Relaxed structures: FeAu

In FeAu, the spins of the Fe atoms were started parallel, alternating in sign from one plane of Fe to the next, or absent. The atoms, the lattice and the sizes of the moments relaxed in each state.

FeAu (R-3m), spins ferromagnetic, unstable to distortion according to a learned potential, relaxed in PBEsol (VASP):
{"group": "R-3m", "cell": {"a": 2.76, "c": 13.226}, "sites": [["Au", "3b", 0, 0, 0.5], ["Fe", "3a", 0, 0, 0]]}

FeAu (R-3m), spins ferromagnetic, unstable to distortion according to a learned potential, relaxed in r2SCAN (VASP):
{"group": "R-3m", "cell": {"a": 2.793, "c": 13.451}, "sites": [["Au", "3b", 0, 0, 0.5], ["Fe", "3a", 0, 0, 0]]}

FeAu (R-3m), spins ferromagnetic, unstable to distortion according to a learned potential, relaxed in OFR2 (VASP):
{"group": "R-3m", "cell": {"a": 2.764, "c": 13.315}, "sites": [["Au", "3b", 0, 0, 0.5], ["Fe", "3a", 0, 0, 0]]}

FeAu (R-3m), spins ferromagnetic, unstable to distortion according to a learned potential, relaxed in WC (SIESTA):
{"group": "R-3m", "cell": {"a": 2.785, "c": 13.293}, "sites": [["Au", "3b", 0, 0, 0.5], ["Fe", "3a", 0, 0, 0]]}

FeAu (R-3m), spins alternating (0001) planes, relaxed in PBEsol (VASP):
{"group": "R-3m", "cell": {"a": 2.771, "c": 13.144}, "sites": [["Au", "3b", 0, 0, 0.5], ["Fe", "3a", 0, 0, 0]]}

FeAu (R-3m), spins alternating (0001) planes, relaxed in r2SCAN (VASP):
{"group": "R-3m", "cell": {"a": 2.828, "c": 13.232}, "sites": [["Au", "3b", 0, 0, 0.5], ["Fe", "3a", 0, 0, 0]]}

FeAu (started in R-3m), spins alternating (11-20) planes, relaxed in PBEsol (VASP):
{"group": "C2/m", "cell": {"a": 4.994, "b": 2.701, "c": 4.653, "beta": 111.57}, "sites": [["Au", "2d", 0, 0.5, 0.5], ["Fe", "2a", 0, 0, 0]]}

FeAu (started in R-3m), spins alternating (10-11) planes, relaxed in PBEsol (VASP):
{"group": "C2/m", "cell": {"a": 4.929, "b": 2.706, "c": 4.705, "beta": 112.2}, "sites": [["Au", "2d", 0, 0.5, 0.5], ["Fe", "2a", 0, 0, 0]]}

FeAu (started in R-3m), spins alternating (10-11) planes, relaxed in r2SCAN (VASP):
{"group": "C2/m", "cell": {"a": 5.361, "b": 2.748, "c": 4.706, "beta": 115.76}, "sites": [["Au", "2d", 0, 0.5, 0.5], ["Fe", "2a", 0, 0, 0]]}

FeAu (R-3m), no spin, relaxed in PBEsol (VASP):
{"group": "R-3m", "cell": {"a": 2.719, "c": 12.831}, "sites": [["Au", "3b", 0, 0, 0.5], ["Fe", "3a", 0, 0, 0]]}

FeAu (R-3m), no spin, relaxed in r2SCAN (VASP):
{"group": "R-3m", "cell": {"a": 2.738, "c": 12.918}, "sites": [["Au", "3b", 0, 0, 0.5], ["Fe", "3a", 0, 0, 0]]}

FeAu (R-3m), no spin, relaxed in OFR2 (VASP):
{"group": "R-3m", "cell": {"a": 2.723, "c": 12.837}, "sites": [["Au", "3b", 0, 0, 0.5], ["Fe", "3a", 0, 0, 0]]}

FeAu (R-3m), no spin, relaxed in WC (SIESTA):
{"group": "R-3m", "cell": {"a": 2.741, "c": 12.88}, "sites": [["Au", "3b", 0, 0, 0.5], ["Fe", "3a", 0, 0, 0]]}
